Relaxed crystal structures

CrFe3As3 (Cc), relaxed in r2SCAN+rVV10:
{"group": "Cc", "cell": {"a": 11.821, "b": 6.989, "c": 5.191, "beta": 92.65}, "sites": [["Cr", "4a", 0, 0.0065, 0], ["Fe", "4a", 0.0375, 0.3566, 0.7926], ["Fe", "4a", 0.1642, 0.2282, 0.3329], ["Fe", "4a", 0.2993, 0.3728, 0.7099], ["As", "4a", 0.1751, 0.1131, 0.774], ["As", "4a", 0.3523, 0.2982, 0.2308], ["As", "4a", 0.4732, 0.1779, 0.7503]]}

CrFe3As3 (C2/m), relaxed in r2SCAN+rVV10:
{"group": "C2/m", "cell": {"a": 13.139, "b": 3.587, "c": 9.043, "beta": 100.19}, "sites": [["Fe", "2a", 0, 0, 0], ["Fe", "2d", 0, 0.5, 0.5], ["Fe", "4i", 0.1756, 0.5, 0.3592], ["Fe", "4i", 0.1755, 0, 0.1639], ["Cr", "4i", 0.3469, 0.5, 0.1934], ["As", "4i", 0.1279, 0.5, 0.991], ["As", "4i", 0.0364, 0, 0.3092], ["As", "4i", 0.3173, 0, 0.374]]}

CrFe3As3 (Pnma), relaxed in r2SCAN+rVV10:
{"group": "Pnma", "cell": {"a": 12.068, "b": 3.545, "c": 9.779}, "sites": [["Cr", "4c", 0.0085, 0.25, 0.1564], ["Fe", "4c", 0.2561, 0.25, 0.5733], ["Fe", "4c", 0.0846, 0.25, 0.4375], ["Fe", "4c", 0.2735, 0.25, 0.3188], ["As", "4c", 0.372, 0.25, 0.7753], ["As", "4c", 0.127, 0.25, 0.9436], ["As", "4c", 0.3877, 0.25, 0.1127]]}

CrFe3As3 (C2/m), relaxed in r2SCAN+rVV10:
{"group": "C2/m", "cell": {"a": 12.782, "b": 3.753, "c": 8.736, "beta": 94.4}, "sites": [["Cr", "2a", 0, 0, 0], ["Cr", "2d", 0, 0.5, 0.5], ["Fe", "4i", 0.176, 0.5, 0.3223], ["Fe", "4i", 0.2028, 0, 0.1512], ["Fe", "4i", 0.346, 0.5, 0.2088], ["As", "4i", 0.1327, 0.5, 0.9894], ["As", "4i", 0.038, 0, 0.3011], ["As", "4i", 0.3127, 0, 0.3906]]}

CrFe3As3 (P21/m), relaxed in r2SCAN+rVV10:
{"group": "P2_1/m", "cell": {"a": 50.026, "b": 3.534, "c": 5.909, "beta": 89.65}, "sites": [["As", "2e", 0.0202, 0.25, 0.7153], ["Fe", "2e", 0.0186, 0.25, 0.3017], ["Fe", "2e", 0.0195, 0.75, 0.0082], ["As", "2e", 0.0576, 0.75, 0.2872], ["Fe", "2e", 0.0599, 0.75, 0.7012], ["Fe", "2e", 0.0586, 0.25, -0.0074], ["As", "2e", 0.0989, 0.25, 0.7159], ["Fe", "2e", 0.0956, 0.25, 0.3015], ["Fe", "2e", 0.0976, 0.75, 0.0091], ["As", "2e", 0.135, 0.75, 0.2937], ["Fe", "2e", 0.141, 0.75, 0.7078], ["Fe", "2e", 0.136, 0.25, -0.0018], ["As", "2e", 0.1783, 0.25, 0.7303], ["Fe", "2e", 0.1726, 0.25, 0.3207], ["Fe", "2e", 0.1754, 0.75, 0.0159], ["Fe", "2e", 0.2157, 0.25, 0.0063], ["Fe", "2e", 0.2334, 0.25, 0.5251], ["As", "2e", 0.2083, 0.75, 0.3085], ["As", "2e", 0.2435, 0.75, 0.8162], ["Fe", "2e", 0.2756, 0.75, 0.4946], ["Fe", "2e", 0.2889, 0.75, -0.005], ["As", "2e", 0.2628, 0.25, 0.1977], ["As", "2e", 0.3004, 0.25, 0.7211], ["Fe", "2e", 0.3366, 0.25, 0.001], ["Cr", "2e", 0.3449, 0.25, 0.5077], ["As", "2e", 0.3215, 0.75, 0.279], ["As", "2e", 0.3626, 0.75, 0.7778], ["Cr", "2e", 0.4037, 0.75, 0.5036], ["Cr", "2e", 0.4062, 0.75, 0.0026], ["As", "2e", 0.3834, 0.25, 0.2413], ["As", "2e", 0.4264, 0.25, 0.7464], ["Cr", "2e", 0.4677, 0.25, 0.0022], ["Cr", "2e", 0.4689, 0.25, 0.5026], ["As", "2e", 0.4467, 0.75, 0.2593], ["As", "2e", 0.4899, 0.75, 0.7555]]}

CrFe3As3 (C2/m), relaxed in r2SCAN+rVV10:
{"group": "C2/m", "cell": {"a": 18.342, "b": 3.537, "c": 6.885, "beta": 107.21}, "sites": [["As", "2b", 0, 0.5, 0], ["As", "2d", 0, 0.5, 0.5], ["As", "4i", 0.1664, 0, 0.8767], ["As", "4i", 0.1736, 0.5, 0.3718], ["Fe", "4i", 0.0237, 0, 0.772], ["Fe", "4i", 0.1011, 0, 0.5122], ["Fe", "4i", 0.1008, 0, 0.1459], ["Cr", "4i", 0.2564, 0, 0.2378]]}

CrFe3As3 (P21/m), relaxed in r2SCAN+rVV10:
{"group": "P2_1/m", "cell": {"a": 8.539, "b": 3.397, "c": 7.191, "beta": 101.62}, "sites": [["As", "2e", 0.0354, 0.25, 0.2592], ["As", "2e", 0.3181, 0.75, 0.059], ["As", "2e", 0.3348, 0.75, 0.5971], ["Fe", "2e", 0.112, 0.25, 0.9548], ["Fe", "2e", 0.4025, 0.25, 0.8484], ["Fe", "2e", 0.1179, 0.25, 0.5986], ["Cr", "2e", 0.642, 0.75, 0.662]]}

CrFe3As3 (C2/m), relaxed in r2SCAN+rVV10:
{"group": "C2/m", "cell": {"a": 12.983, "b": 3.867, "c": 41.564, "beta": 86.22}, "sites": [["Fe", "2a", 0, 0, 0], ["Fe", "2d", 0, 0.5, 0.5], ["Fe", "4i", 0.1517, 0, 0.0318], ["Fe", "4i", 0.1367, 0.5, 0.9943], ["Fe", "4i", 0.3194, 0, 0.0666], ["Fe", "4i", 0.639, 0, 0.1333], ["Fe", "4i", 0.7906, 0, 0.1653], ["Fe", "4i", 0.4874, 0, 0.1015], ["Fe", "4i", 0.7755, 0.5, 0.1276], ["Fe", "4i", 0.5017, 0.5, 0.139], ["Fe", "4i", 0.9582, 0, 0.2001], ["Fe", "4i", 0.2776, 0, 0.2671], ["Fe", "4i", 0.4251, 0, 0.2994], ["Fe", "4i", 0.1261, 0, 0.2346], ["Fe", "4i", 0.4132, 0.5, 0.2616], ["Fe", "4i", 0.1398, 0.5, 0.2709], ["Cr", "4i", 0.5987, 0, 0.3371], ["Cr", "4i", 0.7817, 0, 0.3677], ["Cr", "4i", 0.9617, 0, 0.401], ["Cr", "4i", 0.1418, 0, 0.4349], ["Cr", "4i", 0.3219, 0, 0.4668], ["As", "4i", 0.0078, 0.5, 0.0408], ["As", "4i", 0.2802, 0.5, 0.0313], ["As", "4i", 0.6464, 0.5, 0.1741], ["As", "4i", 0.6311, 0.5, 0.0925], ["As", "4i", 0.9187, 0.5, 0.1647], ["As", "4i", 0.3586, 0.5, 0.102], ["As", "4i", 0.2822, 0.5, 0.3074], ["As", "4i", 0.2698, 0.5, 0.2258], ["As", "4i", 0.5574, 0.5, 0.2986], ["As", "4i", -0.0039, 0.5, 0.2355], ["As", "4i", 0.6486, 0.5, 0.3737], ["As", "4i", 0.9138, 0.5, 0.3622], ["As", "4i", 0.0069, 0.5, 0.4392], ["As", "4i", 0.2754, 0.5, 0.4288], ["As", "4i", 0.3631, 0.5, 0.5044]]}

CrFe3As3 (C2/m), relaxed in r2SCAN+rVV10:
{"group": "C2/m", "cell": {"a": 12.654, "b": 3.721, "c": 9.28, "beta": 104.9}, "sites": [["Fe", "2a", 0, 0, 0], ["Fe", "2c", 0, 0, 0.5], ["Fe", "4i", 0.136, 0.5, 0.9547], ["Fe", "4i", 0.0645, 0.5, 0.1814], ["Cr", "4i", 0.7835, 0, 0.3441], ["As", "4i", 0.2001, 0, 0.1515], ["As", "4i", 0.9402, 0, 0.2278], ["As", "4i", 0.1286, 0.5, 0.4696]]}

CrFe3As3 (C2/m), relaxed in r2SCAN+rVV10:
{"group": "C2/m", "cell": {"a": 12.555, "b": 3.702, "c": 45.166, "beta": 88.94}, "sites": [["Fe", "2a", 0, 0, 0], ["Fe", "2d", 0, 0.5, 0.5], ["Fe", "4i", 0.141, 0.5, 0.9915], ["Fe", "4i", 0.0315, 0.5, 0.0376], ["Fe", "4i", 0.7097, 0, 0.0692], ["Fe", "4i", 0.4194, 0, 0.1385], ["Fe", "4i", 0.5604, 0.5, 0.1298], ["Fe", "4i", 0.2784, 0.5, 0.1469], ["Fe", "4i", 0.4508, 0.5, 0.176], ["Fe", "4i", 0.3881, 0.5, 0.1008], ["Fe", "4i", 0.1284, 0, 0.208], ["Fe", "4i", 0.8391, 0, 0.2764], ["Fe", "4i", 0.9818, 0.5, 0.2687], ["Fe", "4i", 0.6958, 0.5, 0.2865], ["Fe", "4i", 0.8662, 0.5, 0.3141], ["Fe", "4i", 0.8052, 0.5, 0.2394], ["Cr", "4i", 0.5527, 0, 0.3451], ["Cr", "4i", 0.7451, 0, 0.3783], ["Cr", "4i", 0.9346, 0, 0.408], ["Cr", "4i", 0.1242, 0, 0.4387], ["Cr", "4i", 0.3162, 0, 0.4709], ["As", "4i", 0.1713, 0, 0.0308], ["As", "4i", 0.8931, 0, 0.0464], ["As", "4i", 0.5908, 0, 0.1694], ["As", "4i", 0.2482, 0, 0.1076], ["As", "4i", 0.3126, 0, 0.1851], ["As", "4i", 0.5262, 0, 0.092], ["As", "4i", 0.0083, 0, 0.3073], ["As", "4i", 0.6673, 0, 0.2465], ["As", "4i", 0.7355, 0, 0.323], ["As", "4i", 0.9443, 0, 0.2301], ["As", "4i", 0.6093, 0.5, 0.3815], ["As", "4i", 0.8792, 0.5, 0.372], ["As", "4i", 0.9889, 0.5, 0.4433], ["As", "4i", 0.2594, 0.5, 0.4347], ["As", "4i", 0.3693, 0.5, 0.5055]]}

CrFe3As3 (Cm), relaxed in r2SCAN+rVV10:
{"group": "Cm", "cell": {"a": 12.588, "b": 3.683, "c": 9.343, "beta": 104.01}, "sites": [["Fe", "2a", 0, 0, 0], ["Cr", "2a", 0.0074, 0, 0.5063], ["Fe", "2a", 0.1349, 0.5, 0.9628], ["Fe", "2a", 0.8685, 0.5, 0.0488], ["Fe", "2a", 0.0655, 0.5, 0.1895], ["Fe", "2a", 0.9272, 0.5, 0.8056], ["Cr", "2a", 0.7816, 0, 0.3439], ["Fe", "2a", 0.2248, 0, 0.6602], ["As", "2a", 0.2012, 0, 0.1557], ["As", "2a", 0.7989, 0, 0.8482], ["As", "2a", 0.943, 0, 0.2328], ["As", "2a", 0.0634, 0, 0.7748], ["As", "2a", 0.1347, 0.5, 0.4788], ["As", "2a", 0.8712, 0.5, 0.5267]]}

CrFe3As3 (Cmcm), relaxed in r2SCAN+rVV10:
{"group": "Cmcm", "cell": {"a": 3.743, "b": 12.687, "c": 17.679}, "sites": [["Fe", "4a", 0, 0, 0], ["Fe", "4c", 0, 0.1221, 0.25], ["Fe", "4c", 0, 0.4589, 0.25], ["Fe", "4c", 0, 0.8272, 0.25], ["Fe", "8f", 0, 0.6166, 0.161], ["Cr", "8f", 0, 0.8117, 0.0692], ["As", "8f", 0, 0.2658, 0.1605], ["As", "8f", 0, 0.9833, 0.1493], ["As", "8f", 0, 0.627, 0.0187]]}

CrFe3As3 (C2/m), relaxed in r2SCAN+rVV10:
{"group": "C2/m", "cell": {"a": 13.071, "b": 3.494, "c": 9.162, "beta": 102.84}, "sites": [["Fe", "2a", 0, 0, 0], ["Fe", "2c", 0, 0, 0.5], ["Cr", "4i", 0.1539, 0.5, 0.9457], ["Fe", "4i", 0.0622, 0.5, 0.2046], ["Fe", "4i", 0.7782, 0, 0.3544], ["As", "4i", 0.1867, 0, 0.1614], ["As", "4i", 0.9309, 0, 0.2312], ["As", "4i", 0.129, 0.5, 0.4736]]}

CrFe3As3 (P63/mmc), relaxed in r2SCAN+rVV10:
{"group": "P6_3/mmc", "cell": {"a": 3.959, "c": 15.577}, "sites": [["Cr", "2a", 0, 0, 0], ["Fe", "2c", "1/3", "2/3", 0.25], ["Fe", "4e", 0, 0, 0.1705], ["As", "2d", "1/3", "2/3", 0.75], ["As", "4f", "1/3", "2/3", 0.0862]]}

CrFe3As3 (P21/m), relaxed in r2SCAN+rVV10:
{"group": "P2_1/m", "cell": {"a": 10.379, "b": 3.652, "c": 6.302, "beta": 87.17}, "sites": [["As", "2e", 0.0966, 0.25, 0.7231], ["Cr", "2e", 0.076, 0.25, 0.3428], ["Fe", "2e", 0.0815, 0.75, -0.0131], ["As", "2e", 0.2415, 0.75, 0.2667], ["Fe", "2e", 0.2462, 0.25, -0.0011], ["As", "2e", 0.4283, 0.25, 0.7477], ["Fe", "2e", 0.4105, 0.75, -0.0088]]}

CrFe3As3 (C2/m), relaxed in r2SCAN+rVV10:
{"group": "C2/m", "cell": {"a": 12.791, "b": 3.781, "c": 8.577, "beta": 95.46}, "sites": [["Cr", "4i", 0.1894, 0, 0.8596], ["Fe", "2a", 0, 0, 0], ["Fe", "2d", 0, 0.5, 0.5], ["Fe", "4i", 0.0225, 0, 0.2935], ["Fe", "4i", 0.3342, 0, 0.6346], ["As", "4i", 0.1353, 0, 0.5539], ["As", "4i", 0.1798, 0, 0.1562], ["As", "4i", 0.4463, 0, 0.157]]}
